Relaxed structures from a DFT study of an adlayer of PF3 on Si-terminated MnP-type RhSi(011) (axes b < a < c)

They can include metastable forms and reference structures, such as a clean host or a free molecule. Learned potentials proposed many of the starting structures, and made any amorphous part.

A slab (F30P10Rh48Si48), relaxed in rev-vdW-DF2 with the first 48 atoms held:
136
Lattice="13.2151 0 0 -5.5688 11.9845 0 0 0 25" pbc="T T F"
Si 12.645 1.027 6
Si 5.431 1.414 6
Si 7.949 4.023 6
Si 0.735 4.41 6
Si 3.253 7.019 6
Si 9.255 7.406 6
Si -1.443 10.016 6
Si 4.559 10.403 6
Rh 10.353 0.718 6.726
Rh 1.421 2.201 6.726
Rh 5.657 3.714 6.726
Rh 9.94 5.197 6.726
Rh 0.961 6.71 6.726
Rh 5.244 8.194 6.726
Rh -3.735 9.707 6.726
Rh 0.548 11.19 6.726
Rh 3.475 0.243 6.992
Rh 7.711 1.756 6.992
Rh -1.221 3.239 6.992
Rh 3.015 4.752 6.992
Rh 7.298 6.235 6.992
Rh -1.681 7.748 6.992
Rh 2.602 9.231 6.992
Rh 6.838 10.744 6.992
Si 3.701 2.543 7.718
Si 9.702 2.93 7.718
Si -0.995 5.539 7.718
Si 5.006 5.926 7.718
Si 7.524 8.535 7.718
Si 0.31 8.922 7.718
Si 2.828 11.531 7.718
Si -4.386 11.918 7.718
Si 0.161 2.173 8.795
Si 6.162 2.559 8.795
Si 8.68 5.169 8.795
Si 1.466 5.556 8.795
Si 3.984 8.165 8.795
Si -3.23 8.552 8.795
Si -0.712 11.161 8.795
Si 5.289 11.548 8.795
Rh 6.848 0.35 9.521
Rh 11.084 1.863 9.521
Rh 2.152 3.346 9.521
Rh 6.388 4.859 9.521
Rh -2.544 6.343 9.521
Rh 1.692 7.856 9.521
Rh 5.975 9.339 9.521
Rh -3.004 10.852 9.521
Rh 4.226 1.41 9.725
Rh 8.445 2.914 9.738
Rh 8.037 7.402 9.74
Rh -0.937 8.913 9.726
Rh 3.364 10.402 9.736
Rh 3.753 5.89 9.758
Rh 7.562 11.879 9.839
Rh -0.512 4.387 9.857
Si 1.941 1.083 10.424
Si 9.114 0.721 10.478
Si -0.238 6.707 10.47
Si 5.72 7.098 10.544
Si 1.073 10.091 10.478
Si 4.478 3.681 10.584
Si 10.395 4.08 10.596
Si 8.265 9.665 10.591
Si 5.66 0.567 11.634
Si 0.92 3.523 11.605
Si 7.041 3.857 11.642
Si 9.473 6.513 11.617
Si 2.434 6.883 11.606
Si 4.843 9.546 11.642
Si -2.343 9.807 11.602
Si 11.74 0.869 11.655
Rh 3.391 0.217 12.208
Rh -1.584 7.617 12.241
Rh 7.707 1.68 12.311
Rh 7.187 6.234 12.259
Rh 2.516 9.23 12.289
Rh 3.005 4.676 12.425
Rh 0.771 1.211 12.479
Rh -0.122 10.216 12.495
Rh 4.146 11.693 12.525
Rh 0.447 5.662 12.749
Rh -1.263 3.192 12.774
Rh 8.959 8.675 12.834
Rh 6.878 10.704 12.753
Si 2.751 2.359 12.891
Rh 5.055 2.717 12.907
Rh 9.267 4.26 12.86
Rh 4.571 7.292 12.905
Si 9.899 1.987 12.971
Si 0.609 8.037 12.993
Si 6.642 8.349 13.036
Si 5.299 5.055 13.115
Si -1.912 5.462 13.056
Si -3.983 11.04 13.061
Si 1.85 11.402 13.053
P 1.838 4.969 14.563
P 3.858 7.992 14.906
P -3.44 8.273 14.898
P 5.073 1.98 15.036
P -1.132 2.789 14.953
P 8.502 4.318 14.987
P 6.701 10.811 14.964
F 1.633 3.486 15.14
F 3.931 9.546 15.226
F 3.17 5.246 15.423
F -2.614 6.986 15.36
F -2.402 9.353 15.424
F 7.321 5.264 15.469
F 2.374 7.813 15.456
F 6.056 0.861 15.567
F 3.738 1.319 15.596
F -0.168 1.757 15.642
F 10.733 2.2 15.571
F 7.948 2.978 15.625
F 0.929 5.671 15.682
F 6.471 9.427 15.706
F 8.001 11.189 15.794
F 5.657 11.647 15.794
F -0.991 3.965 15.979
F 9.505 4.681 16.148
F 5.258 3.03 16.195
F 4.602 7.488 16.201
F 8.826 8.292 16.164
F 0.415 9.901 16.372
P 0.064 8.725 17.405
P 8.542 0.01 17.495
F 1.76 1.428 18.02
F 9.281 1.302 18.069
P 2.626 0.102 18.225
F 1.426 8.77 18.224
F 3.845 10.901 18.258
F -0.816 9.596 18.409
F 7.297 0.025 18.486
F 4.012 0.809 18.563
F -3.391 11.774 19.72

A slab (F30P10Rh48Si48), relaxed in rev-vdW-DF2 with the first 48 atoms held:
136
Lattice="13.2151 0 0 -5.5688 11.9845 0 0 0 25" pbc="T T F"
Si 12.645 1.027 6
Si 5.431 1.414 6
Si 7.949 4.023 6
Si 0.735 4.41 6
Si 3.253 7.019 6
Si 9.255 7.406 6
Si -1.443 10.016 6
Si 4.559 10.403 6
Rh 10.353 0.718 6.726
Rh 1.421 2.201 6.726
Rh 5.657 3.714 6.726
Rh 9.94 5.197 6.726
Rh 0.961 6.71 6.726
Rh 5.244 8.194 6.726
Rh -3.735 9.707 6.726
Rh 0.548 11.19 6.726
Rh 3.475 0.243 6.992
Rh 7.711 1.756 6.992
Rh -1.221 3.239 6.992
Rh 3.015 4.752 6.992
Rh 7.298 6.235 6.992
Rh -1.681 7.748 6.992
Rh 2.602 9.231 6.992
Rh 6.838 10.744 6.992
Si 3.701 2.543 7.718
Si 9.702 2.93 7.718
Si -0.995 5.539 7.718
Si 5.006 5.926 7.718
Si 7.524 8.535 7.718
Si 0.31 8.922 7.718
Si 2.828 11.531 7.718
Si -4.386 11.918 7.718
Si 0.161 2.173 8.795
Si 6.162 2.559 8.795
Si 8.68 5.169 8.795
Si 1.466 5.556 8.795
Si 3.984 8.165 8.795
Si -3.23 8.552 8.795
Si -0.712 11.161 8.795
Si 5.289 11.548 8.795
Rh 6.848 0.35 9.521
Rh 11.084 1.863 9.521
Rh 2.152 3.346 9.521
Rh 6.388 4.859 9.521
Rh -2.544 6.343 9.521
Rh 1.692 7.856 9.521
Rh 5.975 9.339 9.521
Rh -3.004 10.852 9.521
Rh 4.216 1.398 9.719
Rh 8.453 2.93 9.736
Rh -0.458 4.417 9.741
Rh 8.046 7.4 9.739
Rh -0.938 8.906 9.741
Rh 3.747 5.896 9.826
Rh 3.322 10.37 9.823
Rh 7.569 11.879 9.838
Si 9.129 0.725 10.474
Si 1.959 1.089 10.468
Si 10.465 4.09 10.477
Si -0.265 6.716 10.481
Si 5.764 7.086 10.455
Si 4.453 3.664 10.605
Si 8.267 9.665 10.56
Si 1.025 10.065 10.597
Si 5.647 0.592 11.605
Si 0.981 3.495 11.631
Si 7.014 3.854 11.619
Si 9.486 6.497 11.645
Si 2.338 6.897 11.637
Si 4.792 9.55 11.645
Si -2.29 9.803 11.608
Si 11.733 0.849 11.657
Rh 7.186 6.22 12.244
Rh 3.425 0.221 12.275
Rh 7.736 1.675 12.273
Rh -1.338 3.192 12.253
Rh -1.669 7.612 12.296
Rh 0.787 1.214 12.501
Rh 9.257 4.204 12.484
Rh 0.327 5.657 12.537
Rh 4.574 7.204 12.5
Rh 4.161 11.697 12.528
Rh 2.979 4.679 12.627
Rh 6.835 10.727 12.743
Rh 8.864 8.663 12.796
Rh 2.559 9.205 12.763
Rh 5.107 2.745 12.891
Rh -0.141 10.22 12.862
Si -4.03 10.997 12.924
Si 6.531 8.364 12.997
Si 1.853 11.468 12.984
Si 9.978 2.018 13.06
Si 2.774 2.302 13.115
Si 5.339 5.077 13.106
Si -1.955 5.33 13.144
Si 0.521 7.944 13.064
P 2.266 4.994 14.681
P 6.073 2.452 14.925
P 9.072 7.946 14.908
P 3.099 9.19 14.907
P -0.991 10.433 14.937
P 6.666 11.325 14.868
F 7.141 3.575 15.29
F 1.111 4.098 15.303
F 8.358 6.59 15.332
F -2.559 10.426 15.263
F 11.415 0.586 15.4
F 6.961 1.224 15.429
F 1.88 6.367 15.372
F -2.745 7.622 15.608
F 4.204 8.261 15.557
F 3.564 10.564 15.55
F -5.197 11.669 15.631
P -1.95 4.886 15.662
F 3.355 4.604 15.77
F -0.685 11.734 15.78
F -1.472 3.412 15.887
F 6.15 10.266 15.912
F 1.962 8.907 15.959
F 8.497 8.839 16.071
F -0.606 9.383 16.052
F 5.214 2.593 16.252
F 10.02 4.88 16.618
F -0.919 5.655 16.557
P 2.19 1.675 17.147
P 5.928 5.963 17.304
F 0.679 1.918 17.594
P 9.237 1.736 17.67
F 6.343 7.443 17.724
F 2.421 0.293 17.899
F 7.127 5.197 18.019
F 9.432 0.214 18.095
F 2.879 2.626 18.216
F 7.831 1.976 18.373
F 4.82 5.726 18.419
F 10.158 2.392 18.791

A slab (F30P10Rh48Si48), relaxed in rev-vdW-DF2 with the first 48 atoms held:
136
Lattice="13.2151 0 0 -5.5688 11.9845 0 0 0 25" pbc="T T F"
Si 12.645 1.027 6
Si 5.431 1.414 6
Si 7.949 4.023 6
Si 0.735 4.41 6
Si 3.253 7.019 6
Si 9.255 7.406 6
Si -1.443 10.016 6
Si 4.559 10.403 6
Rh 10.353 0.718 6.726
Rh 1.421 2.201 6.726
Rh 5.657 3.714 6.726
Rh 9.94 5.197 6.726
Rh 0.961 6.71 6.726
Rh 5.244 8.194 6.726
Rh -3.735 9.707 6.726
Rh 0.548 11.19 6.726
Rh 3.475 0.243 6.992
Rh 7.711 1.756 6.992
Rh -1.221 3.239 6.992
Rh 3.015 4.752 6.992
Rh 7.298 6.235 6.992
Rh -1.681 7.748 6.992
Rh 2.602 9.231 6.992
Rh 6.838 10.744 6.992
Si 3.701 2.543 7.718
Si 9.702 2.93 7.718
Si -0.995 5.539 7.718
Si 5.006 5.926 7.718
Si 7.524 8.535 7.718
Si 0.31 8.922 7.718
Si 2.828 11.531 7.718
Si -4.386 11.918 7.718
Si 0.161 2.173 8.795
Si 6.162 2.559 8.795
Si 8.68 5.169 8.795
Si 1.466 5.556 8.795
Si 3.984 8.165 8.795
Si -3.23 8.552 8.795
Si -0.712 11.161 8.795
Si 5.289 11.548 8.795
Rh 6.848 0.35 9.521
Rh 11.084 1.863 9.521
Rh 2.152 3.346 9.521
Rh 6.388 4.859 9.521
Rh -2.544 6.343 9.521
Rh 1.692 7.856 9.521
Rh 5.975 9.339 9.521
Rh -3.004 10.852 9.521
Rh 4.221 1.397 9.735
Rh 8.45 2.917 9.739
Rh 8.041 7.409 9.722
Rh -0.943 8.916 9.717
Rh 3.351 10.405 9.744
Rh -0.505 4.384 9.842
Rh 3.738 5.86 9.755
Rh 7.572 11.891 9.816
Si -0.244 6.721 10.446
Si 9.127 0.727 10.461
Si 1.954 1.069 10.459
Si 5.7 7.087 10.543
Si 4.478 3.666 10.572
Si 10.413 4.072 10.595
Si 8.302 9.672 10.554
Si 1.029 10.095 10.568
Si 5.672 0.525 11.649
Si 11.778 0.952 11.629
Si 0.911 3.495 11.628
Si 7.063 3.837 11.624
Si 9.481 6.519 11.601
Si 2.519 6.901 11.604
Si 4.779 9.476 11.618
Si -2.287 9.848 11.628
Rh 7.198 6.241 12.183
Rh -1.617 7.654 12.225
Rh 3.426 0.214 12.301
Rh 7.736 1.656 12.294
Rh 2.514 9.217 12.305
Rh 0.79 1.196 12.527
Rh 3.014 4.715 12.49
Rh 0.372 5.673 12.513
Rh 4.176 11.679 12.503
Rh 6.835 10.687 12.553
Rh 9.251 4.247 12.828
Rh 8.914 8.681 12.806
Si 2.762 2.356 12.901
Rh 5.073 2.739 12.89
Rh -1.257 3.216 12.879
Rh -0.101 10.208 12.884
Si 9.943 1.982 12.997
Si -1.922 5.476 13.018
Si 0.637 7.96 12.951
Si 6.615 8.346 12.971
Si 5.361 5.06 13.066
Rh 4.601 7.263 13.115
Si -4.007 11.015 13.071
Si 1.922 11.399 13.059
P 2.347 4.987 14.561
P 6.195 11.104 14.599
P 8.41 4.308 14.928
P 9.332 8.15 14.947
P 5.15 2.094 15.056
P -0.305 10.026 15.13
F 11.731 0.57 15.191
P -1.151 3.231 15.15
F 1.356 3.939 15.193
F 4.811 10.655 15.218
F 7.038 5.034 15.299
P 4.433 7.671 15.331
F 1.849 6.263 15.356
F -2.75 7.132 15.38
F 6.086 0.907 15.529
F 8.072 2.924 15.619
F 3.503 4.582 15.566
F 3.791 1.566 15.685
F 7.144 10.521 15.723
F -0.575 8.611 15.794
F 10.714 2.77 15.855
F -1.074 4.646 15.861
F 8.2 7.568 15.879
F 5.702 8.413 15.923
F 3.307 8.623 15.892
F -3.447 9.344 15.886
F 1.037 10.317 15.92
F -1.273 10.873 16.046
F -0.207 2.442 16.135
F 9.234 4.929 16.115
F 5.502 3.078 16.229
F 4.391 6.618 16.504
P 8.938 0.323 17.579
P 1.586 0.137 17.819
F 10.487 0.193 17.949
F 2.987 0.387 18.535
F -4.332 10.732 18.514
F 2.837 11.118 18.49
F 8.587 1.525 18.561
F 0.7 1.072 18.753

A slab (F30P10Rh48Si48), relaxed in rev-vdW-DF2 with the first 48 atoms held:
136
Lattice="13.2151 0 0 -5.5688 11.9845 0 0 0 25" pbc="T T F"
Si 12.645 1.027 6
Si 5.431 1.414 6
Si 7.949 4.023 6
Si 0.735 4.41 6
Si 3.253 7.019 6
Si 9.255 7.406 6
Si -1.443 10.016 6
Si 4.559 10.403 6
Rh 10.353 0.718 6.726
Rh 1.421 2.201 6.726
Rh 5.657 3.714 6.726
Rh 9.94 5.197 6.726
Rh 0.961 6.71 6.726
Rh 5.244 8.194 6.726
Rh -3.735 9.707 6.726
Rh 0.548 11.19 6.726
Rh 3.475 0.243 6.992
Rh 7.711 1.756 6.992
Rh -1.221 3.239 6.992
Rh 3.015 4.752 6.992
Rh 7.298 6.235 6.992
Rh -1.681 7.748 6.992
Rh 2.602 9.231 6.992
Rh 6.838 10.744 6.992
Si 3.701 2.543 7.718
Si 9.702 2.93 7.718
Si -0.995 5.539 7.718
Si 5.006 5.926 7.718
Si 7.524 8.535 7.718
Si 0.31 8.922 7.718
Si 2.828 11.531 7.718
Si -4.386 11.918 7.718
Si 0.161 2.173 8.795
Si 6.162 2.559 8.795
Si 8.68 5.169 8.795
Si 1.466 5.556 8.795
Si 3.984 8.165 8.795
Si -3.23 8.552 8.795
Si -0.712 11.161 8.795
Si 5.289 11.548 8.795
Rh 6.848 0.35 9.521
Rh 11.084 1.863 9.521
Rh 2.152 3.346 9.521
Rh 6.388 4.859 9.521
Rh -2.544 6.343 9.521
Rh 1.692 7.856 9.521
Rh 5.975 9.339 9.521
Rh -3.004 10.852 9.521
Rh 4.212 1.402 9.731
Rh 8.451 2.923 9.726
Rh 8.036 7.396 9.729
Rh -0.94 8.915 9.728
Rh -0.48 4.383 9.823
Rh 3.748 5.901 9.841
Rh 3.343 10.376 9.822
Rh 7.572 11.893 9.84
Si 9.132 0.734 10.473
Si 1.943 1.099 10.485
Si 10.453 4.07 10.482
Si -0.262 6.725 10.473
Si 5.765 7.092 10.479
Si 1.06 10.063 10.482
Si 4.442 3.682 10.619
Si 8.27 9.675 10.619
Si 5.644 0.635 11.611
Si 7.05 3.891 11.615
Si 9.468 6.621 11.609
Si -2.341 9.885 11.618
Si 11.79 0.942 11.672
Si 1.031 3.579 11.675
Si 2.393 6.928 11.673
Si 4.851 9.571 11.669
Rh 3.415 0.261 12.292
Rh 7.737 1.718 12.289
Rh 7.234 6.251 12.278
Rh -1.66 7.705 12.289
Rh 9.312 4.257 12.502
Rh 0.363 5.76 12.53
Rh -0.079 10.252 12.505
Rh 4.188 11.752 12.529
Rh 0.821 1.256 12.558
Rh 4.639 7.251 12.55
Rh -1.214 3.26 12.741
Rh 2.607 9.254 12.73
Rh 6.862 10.749 12.743
Rh 3.037 4.76 12.764
Rh 5.116 2.76 12.891
Rh 8.937 8.748 12.896
Si 1.857 11.498 12.948
Si 9.938 2.054 13.005
Si -1.967 5.501 12.954
Si 0.543 8.047 13
Si 2.795 2.382 13.085
Si 5.406 5.087 13.133
Si 6.617 8.371 13.073
Si -3.979 11.074 13.142
P 5.877 2.192 14.934
P -0.971 3.202 14.935
P 2.647 5.095 14.915
P -3.56 8.108 14.933
P 2.852 9.202 14.918
P 6.47 11.075 14.889
F 6.225 0.694 15.364
F 9.748 6.575 15.358
F -2.115 8.547 15.432
F 7.216 2.876 15.452
F 1.276 5.617 15.508
F 5.112 11.598 15.505
F 13.012 0.052 15.691
F 11.263 2.26 15.749
F 0.362 2.809 15.675
F 3.603 6.061 15.727
F 1.872 8.266 15.742
F 4.189 8.799 15.657
F -1.293 4.516 15.763
F 6.63 9.825 15.839
F 2.549 10.515 15.751
F 2.797 3.849 15.87
F 5.019 2.527 16.217
F 6.712 6.093 16.165
F 8.894 8.592 16.235
F -2.093 11.499 16.208
P -1.067 10.821 17.238
P 7.373 5.503 17.503
F 4.767 0.118 18.14
F 6.059 4.822 18.086
F 1.419 0.918 18.242
F -2.16 10.132 18.175
F 7.311 6.847 18.36
F 12.28 0.672 18.61
F 2.95 9.133 18.645
F 5.299 9.599 18.606
P 4.33 8.353 18.84
P -5.169 11.799 18.781
F 0.616 0.075 20.337
F 4.356 8.368 20.431
